Relaxed surfaces of BiTi8O7 (Cmmm)

Miller indices refer to the conventional cell with roughly a = 7.9 Å, b = 16.9 Å, c = 3.0 Å. A slab's termination, or an adsorbate's site, needn't be the most stable one. Unless it was free, the lattice is the bulk crystal's, which may come from another functional.

A (010) slab (2 Bi, 14 O and 16 Ti atoms, net moment 2.5 μB), relaxed in r2SCAN with the first 12 atoms held:
32
Lattice="3.0206 0 0 0 7.791 0 0 0 29.5379" pbc="T T F"
O 1.51 2.511 11.72
O 1.51 5.28 11.72
Bi 0 0 13.752
Ti 1.51 2.556 13.752
O 0 3.895 13.752
Ti 1.51 5.235 13.752
O 1.51 2.511 15.785
O 1.51 5.28 15.785
Ti 0 1.434 16.642
Ti 0 6.357 16.642
O 1.51 0 16.752
Ti 1.51 3.895 17.198
O 1.51 1.44 7.469
O 1.51 6.351 7.469
Ti 0 2.417 8.245
O 1.51 3.895 8.245
Ti 0 5.374 8.245
Ti 1.51 0 8.72
Ti 1.51 3.895 10.291
O 1.51 0 10.724
Ti 0 1.438 10.855
Ti 0 6.353 10.855
Ti 1.51 0 18.72
O 1.51 3.895 19.225
Ti 0 2.473 19.317
Ti 0 5.318 19.317
O 1.51 1.363 20.153
O 1.51 6.428 20.153
Ti 1.51 1.381 22.076
Ti 1.51 6.41 22.076
O 0 0 22.359
Bi 0 3.895 22.474

A (221) slab (5 Bi, 35 O and 40 Ti atoms, net moment 6.4 μB), relaxed in r2SCAN:
80
Lattice="9.2914 0 0 3.2664 9.3019 0 0 0 26.7095" pbc="T T F"
O 1.558 2.548 7.315
Ti 2.185 4.01 8.226
O 2.952 5.901 8.361
Bi 9.336 7.686 8.351
O 6.422 5.907 8.548
Ti 1.557 1.175 8.566
Ti 7.263 1.539 8.7
O 9.007 0.606 8.844
O 7.667 3.369 8.819
Ti 3.297 7.855 8.815
Ti 6.248 7.832 8.954
O 3.316 0.541 9.066
Ti 4.659 5.308 9.086
Ti 8.159 5.233 9.18
Ti 4.077 2.395 9.571
O 10.113 4.502 9.557
O 5.278 3.914 10.282
Ti 11.303 5.997 10.331
Ti 7.078 3.136 10.737
O 12.006 7.932 10.742
Ti 1.504 3.112 10.832
O 6.418 7.765 10.902
Bi 5.995 0.423 10.971
Ti 9.243 0.63 10.965
O 7.68 5.19 11.049
Ti 2.813 0.471 11.149
O 8.934 2.639 11.311
Ti 8.309 7.131 11.287
Ti 4.535 7.27 11.28
O 3.3 2.477 11.448
Ti 3.993 4.413 11.756
O 10.079 6.461 11.938
O 5.248 5.833 12.487
Ti 11.313 7.904 12.674
O 8.767 0.525 13.005
Ti 7.117 5.289 13.014
Ti 10.771 5.061 13.132
O 3.141 0.42 13.186
Ti 9.277 2.524 13.29
Ti 2.773 2.413 13.419
Bi 6.025 2.468 13.355
O 7.658 7.119 13.355
O 8.909 4.517 13.523
Ti 4.545 9.177 13.578
O 3.283 4.411 13.705
Ti 8.2 8.95 13.696
Ti 4.003 6.335 14.035
O 10.068 8.405 14.222
O 5.238 7.778 14.771
Ti 8.057 0.523 14.953
O 8.749 2.46 15.261
O 3.116 2.298 15.399
Ti 10.781 6.969 15.43
Ti 7.008 7.108 15.423
Ti 9.237 4.466 15.561
Ti 2.807 4.306 15.745
Bi 6.054 4.513 15.739
O 7.636 9.049 15.66
O 8.898 6.473 15.808
Ti 1.255 1.824 15.877
Ti 4.972 1.8 15.972
O 3.31 6.307 15.968
O 6.771 1.023 16.428
Ti 4.013 8.242 16.379
Ti 7.973 2.541 17.139
O 1.937 0.435 17.152
Ti 7.158 9.005 17.529
O 8.734 4.396 17.644
Ti 10.657 8.931 17.623
Ti 9.069 6.407 17.755
O 4.383 1.568 17.89
O 3.043 4.331 17.865
Ti 2.728 6.384 17.894
Ti 4.787 3.398 18.01
Ti 10.493 3.761 18.144
O 8.895 8.332 18.162
O 3.073 8.338 18.349
Bi 5.98 6.552 18.359
Ti 0.574 0.927 18.483
O 1.2 2.389 19.394

A (201) slab (5 Bi, 35 O and 40 Ti atoms, net moment 6.3 μB), relaxed in r2SCAN with the first 30 atoms held:
80
Lattice="9.77 0 0 4.796 8.5119 0 0 0 26.2898" pbc="T T F"
O 5.78 0.884 10.931
O 10.959 3.91 10.931
Ti 2.907 4.914 10.931
Ti 8.857 8.392 10.931
Ti 4.836 2.716 11.246
Ti 9.825 5.632 11.246
O 4.679 4.683 11.779
Ti 6.416 5.739 11.752
O 8.189 6.734 11.779
Bi 7.902 3.196 12.124
O 5.415 7.452 12.124
Ti 9.388 0.653 12.497
O 1.356 1.709 12.469
O 12.411 8.17 12.469
Ti 5.979 0.76 13.002
Ti 10.969 3.676 13.002
Ti 3.128 1.478 13.318
O 4.846 2.482 13.318
O 10.025 5.508 13.318
Ti 11.743 6.512 13.318
Ti 3.902 4.314 13.633
Ti 8.892 7.23 13.633
Ti 5.483 7.337 14.139
O 3.745 6.281 14.166
O 7.255 8.332 14.166
O 9.456 0.538 14.511
Bi 6.968 4.794 14.511
O 6.682 1.256 14.856
Ti 8.454 2.251 14.884
O 10.192 3.307 14.856
Bi 4.854 8.412 7.017
O 7.162 4.464 7.499
O 4.426 5.056 7.743
O 7.989 7.138 7.743
Ti 6.212 6.088 7.812
Ti 2.908 0.469 8.293
Ti 12.73 6.209 8.293
O 2.201 2.411 8.479
O 11.385 7.777 8.479
Ti 3.894 3.383 8.574
Ti 9.707 6.78 8.574
Ti 5.721 1.039 8.939
Ti 10.853 4.038 8.939
Ti 7.375 4.098 9.221
O 5.629 3.06 9.403
O 9.137 5.11 9.403
Bi 8.867 1.546 9.476
O 6.347 5.857 9.748
Ti 5.326 7.605 10.005
O 2.267 0.135 10.114
O 13.335 6.604 10.114
Ti 2.143 2.107 10.606
Ti 11.678 7.679 10.606
Ti 5.08 2.35 15.394
Ti 10.025 5.24 15.394
Ti 2.205 3.042 15.673
O 3.946 4.052 15.674
O 9.098 7.063 15.674
Ti 10.833 8.084 15.673
Ti 3.211 0.263 16.039
Ti 12.761 5.844 16.039
O 1.568 1.369 16.514
O 12.604 7.818 16.514
Ti 9.627 0.244 16.559
O 8.564 2.064 16.814
Ti 7.526 3.84 17.118
O 5.789 2.874 17.29
O 9.22 4.879 17.29
Bi 5.983 6.48 17.38
Ti 4.006 3.905 17.688
Ti 9.197 6.939 17.688
Ti 5.262 1.149 18.059
Ti 10.982 4.492 18.059
O 3.547 0.222 18.18
O 12.632 5.531 18.18
Ti 2.287 1.81 18.293
Ti 11.866 7.408 18.293
Ti 8.705 1.823 18.65
O 7.089 0.745 18.959
O 10.437 2.701 18.959

A (111) slab (4 Bi, 28 O and 32 Ti atoms, net moment 7.1 μB), relaxed in r2SCAN with the first 26 atoms held:
64
Lattice="8.356 0 0 -3.6321 8.5521 0 0 0 25.7196" pbc="T T F"
O 0.704 1.16 10.864
Ti 4.836 2.008 10.988
Bi 2.54 7.625 11.023
Ti 3.877 4.689 11.058
O -0.347 5.537 11.182
Ti -0.389 7.545 11.501
Ti 1.994 2.472 11.59
O 3.285 0.995 11.851
O 1.994 4.434 11.918
Ti 7.509 1.837 12.01
O -2.184 7.393 12.412
Ti 0.112 4.396 12.814
O 5.626 1.799 12.906
O 4.336 5.238 12.973
Ti 5.626 3.762 13.233
Ti 4.377 7.241 13.323
O 7.968 0.696 13.642
Ti 3.744 1.544 13.765
Ti 2.785 4.226 13.836
Bi 1.448 7.161 13.801
O -1.439 5.073 13.96
Ti -1.481 7.081 14.278
Ti 0.902 2.008 14.368
O 2.193 0.532 14.629
O 0.902 3.97 14.696
Ti 6.417 1.373 14.788
O -0.751 2.993 7.5
O -1.999 6.225 7.481
Ti -0.692 4.833 7.835
Bi 3.541 8.145 7.85
Ti -2.056 8.158 8.01
O 1.81 1.562 8.134
Ti 5.901 2.587 8.329
Ti 4.88 5.326 8.416
O 0.627 6.058 8.49
Ti 3.06 2.893 8.852
Ti 0.723 7.943 8.882
O 4.373 1.429 9.05
Ti 0.278 2.28 9.114
O 3.058 4.826 9.149
O -1.15 7.865 9.701
Ti 1.205 4.881 9.978
O 6.728 2.294 10.12
O 5.387 5.745 10.257
Ti -1.66 4.252 10.501
Ti -3.042 7.778 10.461
O 5.059 6.916 15.203
Ti -0.948 3.936 15.605
O 4.547 1.359 15.652
O 3.217 4.769 15.776
Ti 4.539 3.332 15.998
Ti 3.184 6.738 16.246
O 6.903 0.202 16.349
Ti 2.681 1.017 16.509
Ti 1.655 3.68 16.528
O 5.845 4.626 16.814
Ti -0.098 1.441 17.026
Ti -2.562 6.717 16.983
Bi 0.324 6.708 17.101
O 1.225 0.083 17.404
Ti 5.4 0.985 17.433
O -0.045 3.342 17.522
O 4.128 6.533 17.78
Ti 6.478 3.322 18.122

A (201) slab (5 Bi, 35 O and 40 Ti atoms, net moment 5.3 μB), relaxed in r2SCAN with the first 28 atoms held:
80
Lattice="9.77 0 0 4.796 8.5119 0 0 0 26.6352" pbc="T T F"
Ti 4.836 2.716 11.246
Ti 9.825 5.632 11.246
O 4.679 4.683 11.779
Ti 6.416 5.739 11.752
O 8.189 6.734 11.779
Bi 7.902 3.196 12.124
O 5.415 7.452 12.124
Ti 9.388 0.653 12.497
O 1.356 1.709 12.469
O 12.411 8.17 12.469
Ti 5.979 0.76 13.002
Ti 10.969 3.676 13.002
Ti 3.128 1.478 13.318
O 4.846 2.482 13.318
O 10.025 5.508 13.318
Ti 11.743 6.512 13.318
Ti 3.902 4.314 13.633
Ti 8.892 7.23 13.633
Ti 5.483 7.337 14.139
O 3.745 6.281 14.166
O 7.255 8.332 14.166
O 9.456 0.538 14.511
Bi 6.968 4.794 14.511
O 6.682 1.256 14.856
Ti 8.454 2.251 14.884
O 10.192 3.307 14.856
Ti 5.045 2.358 15.39
Ti 10.035 5.274 15.39
Bi 9.765 0.009 6.929
O 4.475 5.09 7.753
O 7.935 7.111 7.753
Ti 6.095 6.288 7.874
Ti 2.868 0.482 8.287
Ti 12.738 6.249 8.287
O 2.199 2.435 8.479
O 11.365 7.792 8.479
Ti 3.889 3.415 8.576
Ti 9.681 6.8 8.576
Ti 5.708 1.05 8.951
Ti 10.849 4.055 8.951
Bi 8.826 1.615 9.408
O 5.651 3.096 9.364
O 9.094 5.108 9.364
Ti 7.307 4.215 9.571
O 6.293 5.951 9.779
Ti 5.258 7.722 9.937
O 2.239 0.166 10.118
O 13.323 6.643 10.118
Ti 2.134 2.134 10.606
Ti 11.66 7.7 10.606
Ti 2.905 4.95 10.936
Ti 8.828 8.411 10.936
O 5.768 0.904 10.963
O 10.947 3.93 10.963
Ti 2.196 3.053 15.672
O 3.935 4.06 15.673
O 9.097 7.077 15.673
Ti 10.828 8.098 15.672
Ti 3.198 0.269 16.039
Ti 12.762 5.858 16.039
Ti 9.565 0.351 16.504
O 1.558 1.39 16.529
O 12.59 7.837 16.529
O 8.541 2.103 16.868
Ti 7.512 3.863 17.233
O 5.759 2.866 17.253
O 9.242 4.901 17.253
Bi 5.952 6.533 17.3
Ti 4.006 3.906 17.682
Ti 9.196 6.939 17.682
Ti 5.256 1.138 18.048
Ti 10.994 4.491 18.048
O 3.543 0.216 18.18
O 12.639 5.532 18.18
Ti 2.303 1.815 18.295
Ti 11.854 7.396 18.295
Ti 8.608 1.988 18.779
O 7.086 0.715 18.958
O 10.465 2.689 18.958
O 7.714 3.518 19.071

A (241) slab (5 Bi, 35 O and 40 Ti atoms, net moment 8 μB), relaxed in r2SCAN with the first 34 atoms held:
80
Lattice="9.77 0 0 1.2387 9.7806 0 0 0 26.6382" pbc="T T F"
O 10.544 7.195 10.979
O 5.388 8.816 11.505
Ti 7.703 0.586 11.622
O 9.475 1.464 11.58
Ti 8.698 3.354 11.622
O 8.708 5.427 11.842
Ti 2.546 7.006 11.956
Ti 8.908 7.477 12.17
Bi 1.994 4.107 12.28
O 2.614 8.997 12.28
Ti 4.851 0.738 12.391
Ti 1.442 1.208 12.605
O 5.051 2.787 12.719
Ti 5.061 4.861 12.939
Ti 6.056 7.629 12.939
O 4.284 6.75 12.981
O 9.61 9.179 13.056
O 3.215 1.019 13.582
Ti 6.769 2.57 13.699
O 8.541 3.448 13.657
Ti 7.764 5.337 13.699
O 7.774 7.411 13.919
Ti 1.613 8.99 14.034
Ti 7.974 9.46 14.248
O 0.441 1.201 14.358
Bi 1.061 6.091 14.358
Ti 3.917 2.722 14.468
Ti 0.508 3.192 14.682
O 4.117 4.771 14.796
Ti 4.127 6.845 15.016
Ti 5.122 9.613 15.016
O 7.437 1.382 15.133
O 3.35 8.734 15.059
O 2.281 3.003 15.66
O 7.904 5.021 7.453
Bi 5.28 9.685 7.78
Ti 4.428 3.274 8.174
O 4.236 5.185 8.158
Ti 8.088 6.607 8.362
Ti 4.66 7.07 8.549
O 8.364 8.62 8.528
O 6.211 2.813 8.726
Ti 7.931 3.72 8.779
Ti 6.928 0.828 8.898
O 6.407 6.801 9.377
O 1.845 9.389 9.497
Ti 9.647 1.424 9.634
Ti 9.941 8.441 9.645
O 9.615 3.476 9.697
Bi 2.828 2.033 10.013
Ti 3.516 4.949 10.021
Ti 9.856 5.454 10.188
O 3.535 7.034 10.186
Ti 7.019 8.584 10.266
Ti 3.607 9.049 10.426
O 5.95 0.855 10.659
Ti 5.979 2.907 10.836
O 5.214 4.824 10.938
Ti 7.014 5.659 10.87
Ti 5.832 4.538 15.789
O 7.602 5.427 15.778
Ti 6.84 7.322 15.825
O 6.848 9.395 16
Ti 9.306 1.097 16.109
Ti 5.756 1.667 16.283
O 9.335 3.012 16.442
Ti 2.947 4.728 16.45
Ti 9.361 4.895 16.481
Bi 9.821 8.208 16.745
O 3.197 6.69 16.927
Ti 2.888 1.745 17.01
Ti 3.119 8.741 16.995
O 1.187 0.815 17.118
O 6.361 3.301 17.205
Ti 5.749 9.281 17.68
O 6.476 7.466 17.831
Ti 4.901 6.453 17.859
O 4.563 1.479 18.074
Ti 4.789 3.534 18.249
O 4.859 5.115 19.156

A (130) slab (3 Bi, 21 O and 24 Ti atoms, net moment 5.4 μB), relaxed in r2SCAN with the first 18 atoms held:
48
Lattice="3.0206 0 0 0 14.4128 0 0 0 28.2009" pbc="T T F"
O 1.51 9.543 11.731
Bi 0 6.317 11.91
O 1.51 3.091 12.088
Ti 1.51 1.142 12.424
Ti 0 13.163 13.288
Ti 0 3.464 13.414
Ti 1.51 8.39 13.406
O 1.51 11.788 13.352
O 1.51 14.39 14.038
O 0 9.476 14.19
O 1.51 4.562 14.342
Ti 0 1.075 14.966
O 1.51 7.164 15.028
Ti 1.51 10.562 14.974
Ti 0 5.789 15.092
Ti 1.51 3.397 15.955
O 1.51 1.448 16.291
Bi 0 12.634 16.47
Bi 0 0.135 7.251
O 1.51 11.025 7.587
Ti 1.51 9.212 8.001
O 1.51 5.47 8.795
Ti 0 11.529 8.805
Ti 1.51 1.904 8.941
Ti 0 6.746 8.855
O 0 3.114 9.56
O 1.51 8.006 9.562
O 1.51 12.627 9.745
Ti 1.51 4.267 10.326
Ti 0 9.145 10.427
O 1.51 0.836 10.49
Ti 0 13.846 10.471
Ti 1.51 11.488 11.387
O 1.51 9.391 16.618
Ti 1.51 7.456 17
Ti 0 5.127 17.829
O 1.51 3.756 17.896
Ti 0 9.813 17.919
Ti 1.51 0.291 18.052
O 1.51 6.282 18.696
O 1.51 10.943 18.792
O 0 1.399 18.861
Ti 1.51 2.583 19.424
Ti 0 7.468 19.529
Ti 0 12.186 19.499
O 1.51 13.479 19.543
Ti 1.51 9.751 20.355
O 1.51 7.928 20.767

A (110) slab (2 Bi, 14 O and 16 Ti atoms, net moment 4.2 μB), relaxed in r2SCAN with the first 11 atoms held:
32
Lattice="3.0206 0 0 0 9.2914 0 0 0 27.6789" pbc="T T F"
O 1.51 7.326 11.381
Ti 0 8.555 12
Ti 1.51 5.461 12.193
Ti 1.51 1.771 12.421
O 1.51 3.634 13.086
O 1.51 9.256 13.256
Ti 0 3.309 14.423
Bi 0 6.533 14.513
Ti 0 0.466 14.603
O 1.51 3.81 15.771
O 1.51 0.14 15.941
Bi 0 3.345 7.285
Ti 0 9.157 7.42
Ti 0 6.439 7.674
O 1.51 0.574 8.647
O 1.51 6.133 8.976
Ti 1.51 8.051 9.551
Ti 1.51 4.279 9.66
Ti 0 1.284 9.897
O 1.51 2.482 10.583
O 0 4.865 10.972
Ti 1.51 1.994 16.691
Ti 1.51 7.629 16.79
Ti 0 4.486 17.013
O 1.51 5.779 17.576
O 0 8.257 17.968
O 1.51 1.396 18.596
Ti 0 2.712 19.152
Ti 1.51 8.573 19.258
Ti 1.51 5.263 19.441
O 1.51 3.506 20.187
O 1.51 6.984 20.156

A (150) slab (4 Bi, 28 O and 32 Ti atoms, net moment 6.6 μB), relaxed in r2SCAN with the first 32 atoms held:
64
Lattice="3.0206 0 0 0 21.2256 0 0 0 29.3138" pbc="T T F"
Ti 1.51 19.243 11.928
O 0 10.724 11.994
Ti 1.51 2.205 12.06
Ti 0 4.686 12.528
Ti 1.51 11.953 12.527
O 1.51 17.411 12.675
O 1.51 5.957 13.199
O 1.51 8.646 13.31
Ti 0 0.055 13.418
Bi 0 14.299 13.542
Ti 0 7.316 13.667
O 1.51 19.951 13.775
O 1.51 1.414 13.886
O 1.51 11.186 14.41
Ti 0 2.686 14.557
Ti 1.51 16.644 14.558
Ti 1.51 5.166 15.025
O 0 17.873 15.091
Ti 1.51 9.354 15.157
Ti 0 11.835 15.624
Ti 1.51 19.103 15.623
O 1.51 3.335 15.771
O 1.51 13.107 16.295
O 1.51 15.795 16.406
Ti 0 7.204 16.514
Bi 0 0.222 16.639
Ti 0 14.466 16.764
O 1.51 5.875 16.872
O 1.51 8.564 16.983
O 1.51 18.336 17.506
Ti 1.51 2.568 17.654
Ti 0 9.835 17.653
Bi 0 0.237 7.211
O 1.51 17.984 8.316
Ti 1.51 2.315 8.505
O 0 3.712 8.774
Ti 1.51 16.299 9.108
Ti 0 18.738 9.4
Ti 1.51 4.874 9.56
O 1.51 20.018 10.071
O 1.51 1.541 10.215
Bi 0 7.298 10.219
Ti 0 0.148 10.505
Ti 0 14.066 10.495
O 1.51 12.809 10.754
O 1.51 15.452 10.888
O 1.51 4.034 11.313
Ti 1.51 9.434 11.548
Ti 0 16.751 11.487
Ti 1.51 12.285 18.153
O 0 3.807 18.264
Ti 1.51 16.505 18.273
Ti 1.51 5.06 18.61
O 1.51 10.465 18.744
Ti 0 19.016 18.683
O 1.51 20.317 19.279
O 1.51 1.722 19.425
Ti 0 14.361 19.556
Ti 0 0.469 19.685
O 1.51 13.146 19.862
O 1.51 15.732 20.184
Ti 0 17.092 20.727
Ti 1.51 19.5 21.064
O 1.51 17.795 21.841

A (170) slab (5 Bi, 35 O and 40 Ti atoms, net moment 8.9 μB), relaxed in r2SCAN with the first 45 atoms held:
80
Lattice="3.0206 0 0 0 28.5433 0 0 0 29.6173" pbc="T T F"
Ti 1.51 2.703 11.793
Ti 0 24.552 11.921
Ti 0 5.22 11.989
Bi 0 14.886 11.955
Ti 1.51 27.069 12.117
O 1.51 9.241 12.337
O 1.51 6.557 12.518
Ti 1.51 17.328 12.71
Ti 0 7.959 12.836
O 0 18.607 13.106
O 1.51 25.329 13.057
O 1.51 11.886 13.155
Ti 0 0.713 13.376
Ti 1.51 19.887 13.502
O 1.51 2.115 13.694
O 1.51 27.974 13.876
Ti 1.51 10.146 14.096
Ti 0 3.452 14.223
Ti 0 12.663 14.292
Bi 0 22.329 14.257
Ti 1.51 5.968 14.419
O 1.51 16.684 14.639
O 1.51 14 14.82
Ti 1.51 24.771 15.013
Ti 0 15.402 15.139
O 1.51 4.228 15.36
O 0 26.05 15.409
O 1.51 19.329 15.457
Ti 0 8.156 15.678
Ti 1.51 27.33 15.805
O 1.51 9.558 15.997
O 1.51 6.873 16.178
Ti 1.51 17.589 16.398
Ti 0 10.895 16.526
Bi 0 1.229 16.56
Ti 0 20.106 16.594
Ti 1.51 13.411 16.721
O 1.51 24.127 16.942
O 1.51 21.443 17.123
Ti 1.51 3.67 17.315
Ti 0 22.845 17.441
O 0 4.95 17.711
O 1.51 11.671 17.662
O 1.51 26.772 17.76
Ti 0 15.599 17.981
Bi 0 0.216 7.184
Ti 1.51 2.424 8.245
O 0 3.84 8.355
O 1.51 25.432 8.649
Ti 1.51 5.077 9.014
Bi 0 7.57 9.407
Ti 1.51 23.84 9.613
Ti 0 26.298 9.648
O 1.51 1.841 10.031
O 1.51 27.64 10.184
Ti 0 0.489 10.47
Ti 1.51 9.826 10.494
O 0 11.248 10.634
O 1.51 4.44 10.852
Ti 0 21.775 11.249
Ti 1.51 12.488 11.335
O 1.51 23.196 11.477
O 1.51 20.55 11.645
Ti 1.51 6.238 17.992
O 1.51 14.43 18.368
O 1.51 17.014 18.381
Ti 1.51 25.041 18.72
Ti 0 18.429 18.799
Ti 0 27.587 18.853
Ti 1.51 20.886 19.064
O 1.51 3.04 19.173
O 1.51 0.403 19.302
Ti 0 1.817 19.561
O 1.51 19.141 19.829
Ti 0 23.07 20.245
O 1.51 21.899 20.684
O 1.51 24.498 20.711
Ti 0 25.909 21.097
Ti 1.51 28.337 21.168
O 1.51 26.73 22.128

A (350) slab (5 Bi, 35 O and 40 Ti atoms, net moment 11.1 μB), relaxed in r2SCAN with the first 29 atoms held:
80
Lattice="3.0206 0 0 0 31.9338 0 0 0 25.447" pbc="T T F"
O 1.51 22.794 10.808
O 1.51 1.609 10.944
Ti 0 29.04 10.854
Ti 0 7.916 11.068
O 1.51 11.436 11.466
Bi 0 4.752 11.694
Ti 1.51 15.371 11.662
Ti 1.51 26.066 11.727
O 1.51 30.002 11.923
Ti 0 1.588 12.321
O 1.51 7.895 12.445
Ti 0 12.397 12.535
O 1.51 18.644 12.581
Ti 1.51 9.859 12.68
O 0 16.189 12.723
Ti 1.51 22.518 12.767
O 1.51 13.733 12.866
Ti 0 19.98 12.912
O 1.51 24.482 13.002
Ti 0 30.789 13.126
O 1.51 2.375 13.524
Ti 1.51 6.311 13.72
Ti 1.51 17.006 13.785
Bi 0 27.625 13.752
O 1.51 20.942 13.981
Ti 0 24.461 14.379
O 1.51 30.768 14.503
Ti 0 3.337 14.593
O 1.51 9.583 14.638
Bi 0 22.743 7.505
O 1.51 29.292 7.539
Ti 1.51 1.359 7.699
Ti 0 19.647 8.297
O 1.51 25.944 8.351
Ti 0 30.246 8.397
O 0 2.375 8.509
O 1.51 4.835 8.521
Ti 1.51 27.746 8.66
O 1.51 31.667 8.696
Ti 1.51 8.687 8.78
Ti 0 6.071 8.911
O 1.51 10.545 8.91
Ti 0 16.993 9.125
O 1.51 20.484 9.423
Ti 1.51 24.467 9.443
Bi 0 13.921 9.528
Ti 1.51 3.246 9.615
O 1.51 7.075 9.921
Ti 0 10.672 10.215
Ti 0 21.496 10.439
O 1.51 16.956 10.487
Ti 1.51 18.935 10.648
O 1.51 27.669 10.59
O 0 25.215 10.652
Ti 1.51 31.556 10.687
O 0 7.176 14.719
Ti 1.51 0.824 14.763
Ti 1.51 13.393 14.82
O 1.51 4.713 14.871
O 1.51 15.396 14.916
Ti 0 10.897 15.011
Ti 0 21.707 15.229
O 1.51 25.306 15.525
Ti 1.51 29.138 15.837
Ti 1.51 7.817 15.877
Bi 0 18.461 15.917
O 1.51 11.788 16.175
Ti 0 15.423 16.237
O 1.51 21.836 16.538
Ti 0 26.312 16.532
Ti 1.51 23.692 16.664
O 1.51 0.733 16.762
Ti 1.51 4.677 16.801
O 1.51 27.551 16.93
O 0 30.015 16.939
Ti 0 2.16 17.044
O 1.51 6.501 17.145
Ti 0 12.908 17.099
Ti 1.51 31.031 17.741
O 1.51 3.122 17.903

A (021) slab (4 Bi, 28 O and 32 Ti atoms, net moment 8.9 μB), relaxed in r2SCAN with the first 26 atoms held:
64
Lattice="7.791 0 0 3.8955 8.9599 0 0 0 26.8963" pbc="T T F"
O 6.407 4.5 11.341
O 9.175 4.5 11.341
Ti 1.434 0.684 11.578
Ti 6.357 0.684 11.578
Ti 6.451 6.414 12.026
Ti 9.131 6.414 12.026
Ti 2.462 3.185 12.474
Ti 5.329 3.185 12.474
O 6.407 8.328 12.712
O 9.175 8.328 12.712
O 7.791 0.278 13.037
Ti 3.895 0.699 13.188
Bi 3.895 5.905 13.448
O 7.791 5.905 13.448
Ti 7.791 2.152 13.708
O 3.895 2.572 13.859
O 6.407 3.482 14.185
O 9.175 3.482 14.185
Ti 5.329 8.625 14.422
Ti 10.253 8.625 14.422
Ti 6.451 5.396 14.87
Ti 9.131 5.396 14.87
Ti 2.462 2.166 15.318
Ti 5.329 2.166 15.318
O 6.407 7.31 15.555
O 9.175 7.31 15.555
O 7.791 2.561 7.507
Bi 3.895 8.145 7.54
O 7.791 7.755 7.878
Ti 7.791 4.293 8.172
O 6.3 5.437 8.525
O 9.282 5.437 8.525
Ti 1.302 1.703 8.797
Ti 6.489 1.703 8.797
Ti 6.445 7.43 9.067
Ti 9.136 7.43 9.067
Ti 2.435 4.23 9.68
Ti 5.356 4.23 9.68
O 2.508 0.354 9.834
O 5.283 0.354 9.834
O 7.791 1.262 10.266
Ti 3.895 1.695 10.286
Bi 3.895 6.9 10.419
O 7.791 6.903 10.55
Ti 7.791 3.165 10.882
O 3.895 3.554 11.021
O 3.895 8.227 15.891
Ti 7.791 8.638 15.979
O 7.791 4.882 16.254
Ti 7.791 1.124 16.613
Bi 3.895 4.804 16.591
O 3.895 1.565 16.698
O 1.391 2.464 17.221
O 6.4 2.464 17.221
Ti 5.352 7.499 17.21
Ti 10.23 7.499 17.21
Ti 6.484 4.448 17.624
Ti 9.098 4.448 17.624
Ti 2.516 0.984 18.025
Ti 5.275 0.984 18.025
O 6.332 6.263 18.397
O 9.25 6.263 18.397
Ti 7.791 7.474 18.764
O 3.895 0.364 19.314

A (120) slab (4 Bi, 28 O and 32 Ti atoms, net moment 8.7 μB), relaxed in r2SCAN with the first 26 atoms held:
64
Lattice="3.0206 0 0 0 22.9656 0 0 0 26.2235" pbc="T T F"
Ti 0 20.562 11.044
Bi 0 5.286 11.196
O 0 16.769 11.196
Ti 0 12.976 11.348
O 1.51 14.336 11.558
O 1.51 8.483 11.661
Ti 1.51 10.461 11.719
O 1.51 21.615 12.022
Ti 0 2.191 12.103
Ti 1.51 17.678 12.18
Ti 1.51 7.02 13.073
O 1.51 3.083 13.231
Ti 0 22.507 13.15
Ti 1.51 14.237 13.534
O 1.51 16.215 13.592
O 1.51 10.362 13.695
Ti 0 11.722 13.906
O 0 7.929 14.058
Bi 0 19.412 14.058
Ti 0 4.136 14.209
O 1.51 5.497 14.42
O 1.51 22.609 14.523
Ti 1.51 1.621 14.581
O 1.51 12.776 14.884
Ti 1.51 8.838 15.042
Ti 0 16.317 14.965
Ti 1.51 1.546 7.509
O 1.51 20.52 7.712
O 1.51 10.788 7.899
O 1.51 5.074 8.007
Ti 1.51 8.935 7.952
O 0 2.63 8.207
Ti 0 6.336 8.302
Bi 0 14.075 8.3
Ti 0 21.547 8.482
O 1.51 0.018 8.65
O 1.51 17.273 8.832
Ti 1.51 19.089 8.976
Ti 1.51 3.591 9.241
O 1.51 7.422 9.227
Ti 0 11.079 9.181
Ti 1.51 15.905 10.061
Ti 0 8.363 10.296
O 1.51 11.897 10.386
Ti 1.51 0.087 10.645
O 1.51 2.087 10.68
O 1.51 19.178 10.907
O 1.51 17.257 16.03
Ti 1.51 21.111 16.018
Ti 0 13.647 16.062
O 1.51 7.367 16.332
Ti 1.51 5.381 16.4
O 1.51 1.594 16.553
Ti 0 2.958 16.808
Ti 0 18.344 16.944
Bi 0 10.504 17.033
O 0 22.041 17.027
O 1.51 19.609 17.232
Ti 1.51 15.753 17.309
O 1.51 13.892 17.351
Ti 0 7.522 17.653
Ti 1.51 0.128 17.805
O 1.51 3.911 17.903
Ti 0 5.097 18.721
